Relaxed structures from a DFT study of MeOH adsorbed on Si(110), with one H on each top Si atom

They can include metastable forms and reference structures, such as a clean host or a free molecule. Learned potentials proposed many of the starting structures, and made any amorphous part.

A slab (CH28OSi60), relaxed in r2SCAN+rVV10 with the first 24 atoms held:
90
Lattice="11.531 0 0 0 10.8715 0 0 0 27" pbc="T T F"
H 0 0.874 5
H 3.844 0.874 5
H 7.687 0.874 5
H 1.922 3.203 5
H 5.766 3.203 5
H 9.609 3.203 5
H 0 6.309 5
H 3.844 6.309 5
H 7.687 6.309 5
H 1.922 8.639 5
H 5.766 8.639 5
H 9.609 8.639 5
Si 0 0 6.214
Si 3.844 0 6.214
Si 7.687 0 6.214
Si 1.922 4.077 6.214
Si 5.766 4.077 6.214
Si 9.609 4.077 6.214
Si 0 5.436 6.214
Si 3.844 5.436 6.214
Si 7.687 5.436 6.214
Si 1.922 9.513 6.214
Si 5.766 9.513 6.214
Si 9.609 9.513 6.214
Si 0 1.358 8.129
Si 3.844 1.358 8.129
Si 7.687 1.359 8.129
Si 1.922 2.717 8.129
Si 5.765 2.717 8.127
Si 9.61 2.716 8.127
Si 0 6.796 8.128
Si 3.844 6.796 8.129
Si 7.687 6.796 8.128
Si 1.922 8.155 8.129
Si 5.766 8.154 8.129
Si 9.609 8.154 8.129
Si 3.846 0 10.05
Si 7.687 0 10.049
Si 1.923 4.078 10.048
Si 5.766 4.078 10.044
Si 9.609 4.079 10.041
Si 0 5.436 10.047
Si 3.844 5.437 10.048
Si 7.687 5.436 10.045
Si 1.923 9.514 10.048
Si -0.001 10.87 10.049
Si 5.767 9.51 10.051
Si 9.607 9.511 10.051
Si -0.001 1.361 11.966
Si 3.847 1.362 11.967
Si 7.684 1.365 11.966
Si 1.923 2.718 11.967
Si 5.764 2.728 11.968
Si 9.608 2.721 11.959
Si 0 6.797 11.966
Si 3.846 6.793 11.97
Si 7.687 6.776 11.977
Si 5.772 8.148 11.97
Si 9.603 8.147 11.969
Si 1.924 8.153 11.967
Si 1.924 4.085 13.878
Si 5.762 4.079 13.892
Si 9.612 4.089 13.869
Si 0.004 5.428 13.875
Si 3.845 5.427 13.883
Si 7.682 5.423 13.907
Si 1.923 9.523 13.877
Si 5.766 9.521 13.879
Si 9.608 9.52 13.877
Si -0.001 10.863 13.875
Si 3.845 10.865 13.877
Si 7.688 10.865 13.874
H 3.845 0.864 15.093
H 7.69 0.867 15.091
H 11.528 0.862 15.091
H 1.918 3.211 15.092
H 5.732 3.174 15.079
H 9.651 3.182 15.06
H 0 6.301 15.09
H 3.838 6.303 15.094
H 7.697 6.347 15.077
H 1.921 8.651 15.091
H 5.769 8.653 15.096
H 9.606 8.652 15.095
H 8.024 3.292 16.571
H 9.496 5.102 16.821
O 7.648 4.117 16.894
C 8.684 4.861 17.519
H 8.239 5.793 17.861
H 9.103 4.333 18.381

A slab (CH28OSi60), relaxed in r2SCAN+rVV10 with the first 24 atoms held:
90
Lattice="11.531 0 0 0 10.8715 0 0 0 27" pbc="T T F"
H 0 0.874 5
H 3.844 0.874 5
H 7.687 0.874 5
H 1.922 3.203 5
H 5.766 3.203 5
H 9.609 3.203 5
H 0 6.309 5
H 3.844 6.309 5
H 7.687 6.309 5
H 1.922 8.639 5
H 5.766 8.639 5
H 9.609 8.639 5
Si 0 0 6.214
Si 3.844 0 6.214
Si 7.687 0 6.214
Si 1.922 4.077 6.214
Si 5.766 4.077 6.214
Si 9.609 4.077 6.214
Si 0 5.436 6.214
Si 3.844 5.436 6.214
Si 7.687 5.436 6.214
Si 1.922 9.513 6.214
Si 5.766 9.513 6.214
Si 9.609 9.513 6.214
Si 0.001 1.358 8.129
Si 3.844 1.359 8.129
Si 7.688 1.358 8.129
Si 1.922 2.717 8.127
Si 5.766 2.716 8.127
Si 9.61 2.717 8.129
Si 0 6.796 8.129
Si 3.844 6.796 8.128
Si 7.688 6.796 8.128
Si 1.922 8.154 8.129
Si 5.765 8.154 8.129
Si 9.61 8.155 8.129
Si 0.002 0 10.05
Si 3.843 0 10.049
Si 1.922 4.078 10.044
Si 5.765 4.079 10.041
Si 9.61 4.078 10.048
Si 0.001 5.437 10.048
Si 3.843 5.436 10.045
Si 7.688 5.436 10.047
Si 9.61 9.513 10.048
Si 7.687 10.87 10.049
Si 1.923 9.51 10.051
Si 5.764 9.511 10.051
Si 0.003 1.362 11.967
Si 3.841 1.365 11.965
Si 7.687 1.361 11.966
Si 1.921 2.728 11.968
Si 5.765 2.721 11.959
Si 9.61 2.718 11.967
Si 0.002 6.793 11.971
Si 3.844 6.776 11.977
Si 7.688 6.797 11.966
Si 1.928 8.148 11.97
Si 5.76 8.147 11.969
Si 9.612 8.153 11.967
Si 1.919 4.079 13.893
Si 5.769 4.089 13.868
Si 9.612 4.084 13.878
Si 0.002 5.427 13.883
Si 3.838 5.422 13.907
Si 7.692 5.428 13.875
Si 1.923 9.521 13.879
Si 5.765 9.52 13.877
Si 9.611 9.523 13.877
Si 0.002 10.865 13.877
Si 3.844 10.865 13.874
Si 7.687 10.863 13.875
H 0.001 0.864 15.093
H 3.846 0.867 15.091
H 7.685 0.863 15.091
H 1.89 3.175 15.079
H 5.808 3.181 15.06
H 9.605 3.211 15.092
H 3.854 6.346 15.077
H 7.687 6.3 15.09
H 11.526 6.303 15.094
H 1.926 8.653 15.096
H 5.763 8.653 15.095
H 9.609 8.651 15.091
H 4.185 3.289 16.567
H 5.653 5.102 16.823
O 3.809 4.11 16.898
C 4.847 4.852 17.523
H 4.4 5.779 17.878
H 5.273 4.317 18.378

A slab (CH28OSi60), relaxed in r2SCAN+rVV10 with the first 24 atoms held:
90
Lattice="11.531 0 0 0 10.8715 0 0 0 27" pbc="T T F"
H 0 0.874 5
H 3.844 0.874 5
H 7.687 0.874 5
H 1.922 3.203 5
H 5.766 3.203 5
H 9.609 3.203 5
H 0 6.309 5
H 3.844 6.309 5
H 7.687 6.309 5
H 1.922 8.639 5
H 5.766 8.639 5
H 9.609 8.639 5
Si 0 0 6.214
Si 3.844 0 6.214
Si 7.687 0 6.214
Si 1.922 4.077 6.214
Si 5.766 4.077 6.214
Si 9.609 4.077 6.214
Si 0 5.436 6.214
Si 3.844 5.436 6.214
Si 7.687 5.436 6.214
Si 1.922 9.513 6.214
Si 5.766 9.513 6.214
Si 9.609 9.513 6.214
Si 0 1.36 8.129
Si 3.844 1.36 8.127
Si 7.687 1.359 8.126
Si 1.923 2.719 8.129
Si 5.766 2.718 8.129
Si 9.608 2.719 8.129
Si 0 6.795 8.128
Si 3.845 6.795 8.129
Si 7.687 6.795 8.13
Si 1.922 8.153 8.128
Si 5.766 8.154 8.131
Si 9.609 8.153 8.128
Si 1.924 4.08 10.047
Si 5.766 4.077 10.048
Si 9.607 4.08 10.048
Si 0 5.435 10.046
Si 1.921 9.511 10.047
Si 9.609 9.511 10.047
Si 0 10.87 10.047
Si 3.844 10.869 10.042
Si 7.687 10.87 10.042
Si 3.846 5.44 10.051
Si 7.685 5.44 10.052
Si 5.766 9.511 10.053
Si 0 1.358 11.966
Si 3.841 1.357 11.959
Si 7.691 1.353 11.959
Si 1.921 2.718 11.964
Si 5.767 2.711 11.963
Si 9.608 2.717 11.964
Si -0.001 6.791 11.965
Si 3.85 6.801 11.972
Si 7.681 6.8 11.974
Si 1.921 8.15 11.966
Si 5.766 8.174 11.992
Si 9.61 8.15 11.966
Si 7.7 0.003 13.879
Si 1.921 4.083 13.876
Si 5.764 4.083 13.871
Si 9.609 4.081 13.877
Si -0.001 5.425 13.877
Si 3.842 5.426 13.879
Si 7.688 5.425 13.881
Si 1.918 9.517 13.874
Si 5.77 9.545 13.915
Si 9.61 9.518 13.873
Si -0.001 10.861 13.876
Si 3.832 10.866 13.87
H 0 0.862 15.09
H 3.763 0.9 15.058
H 7.758 0.91 15.06
H 1.922 3.21 15.091
H 5.765 3.21 15.09
H 9.608 3.207 15.091
H -0.001 6.298 15.091
H 3.848 6.293 15.097
H 7.682 6.29 15.1
H 1.923 8.646 15.089
H 9.61 8.647 15.088
H 5.765 8.663 15.118
H 5.245 1.37 16.37
O 5.749 0.778 16.937
H 7.37 2.101 17.008
C 6.682 1.559 17.668
H 7.263 0.869 18.278
H 6.186 2.278 18.329

A slab (CH28OSi60), relaxed in r2SCAN+rVV10 with the first 24 atoms held:
90
Lattice="11.531 0 0 0 10.8715 0 0 0 27" pbc="T T F"
H 0 0.874 5
H 3.844 0.874 5
H 7.687 0.874 5
H 1.922 3.203 5
H 5.766 3.203 5
H 9.609 3.203 5
H 0 6.309 5
H 3.844 6.309 5
H 7.687 6.309 5
H 1.922 8.639 5
H 5.766 8.639 5
H 9.609 8.639 5
Si 0 0 6.214
Si 3.844 0 6.214
Si 7.687 0 6.214
Si 1.922 4.077 6.214
Si 5.766 4.077 6.214
Si 9.609 4.077 6.214
Si 0 5.436 6.214
Si 3.844 5.436 6.214
Si 7.687 5.436 6.214
Si 1.922 9.513 6.214
Si 5.766 9.513 6.214
Si 9.609 9.513 6.214
Si 0.001 1.358 8.129
Si 3.844 1.359 8.129
Si 7.687 1.359 8.129
Si 1.922 2.718 8.127
Si 5.766 2.718 8.127
Si 9.609 2.717 8.129
Si 0 6.796 8.128
Si 3.844 6.795 8.131
Si 7.687 6.796 8.128
Si 1.922 8.154 8.129
Si 5.765 8.154 8.129
Si 9.609 8.154 8.128
Si 3.844 -0.001 10.048
Si 1.922 4.079 10.042
Si 5.765 4.08 10.043
Si 9.61 4.078 10.047
Si 0 5.438 10.047
Si 7.688 5.437 10.047
Si 9.609 9.513 10.046
Si 0.001 10.869 10.048
Si 7.686 10.869 10.048
Si 3.843 5.437 10.052
Si 1.924 9.509 10.051
Si 5.763 9.509 10.051
Si 0 1.36 11.965
Si 3.842 1.365 11.962
Si 7.688 1.359 11.965
Si 1.919 2.723 11.96
Si 5.767 2.72 11.959
Si 9.609 2.719 11.966
Si 0 6.797 11.967
Si 3.844 6.778 11.988
Si 7.688 6.797 11.967
Si 1.927 8.15 11.973
Si 5.761 8.148 11.972
Si 9.61 8.157 11.966
Si 1.91 4.076 13.877
Si 5.774 4.084 13.87
Si 9.61 4.086 13.877
Si 3.839 5.408 13.909
Si 7.691 5.431 13.876
Si 11.53 5.429 13.875
Si 1.921 9.524 13.881
Si 5.767 9.522 13.879
Si 9.61 9.524 13.878
Si 0 10.867 13.878
Si 3.845 10.865 13.869
Si 7.688 10.866 13.877
H 0.001 0.869 15.092
H 3.846 0.868 15.087
H 7.686 0.867 15.091
H 1.865 3.174 15.064
H 5.83 3.182 15.062
H 9.609 3.213 15.091
H 0 6.301 15.089
H 3.844 6.288 15.114
H 7.685 6.302 15.091
H 9.61 8.65 15.091
H 1.927 8.657 15.099
H 5.761 8.655 15.097
H 4.297 2.7 16.325
H 2.174 1.927 16.979
O 3.825 3.217 16.985
C 2.922 2.353 17.659
H 3.442 1.535 18.169
H 2.407 2.955 18.406
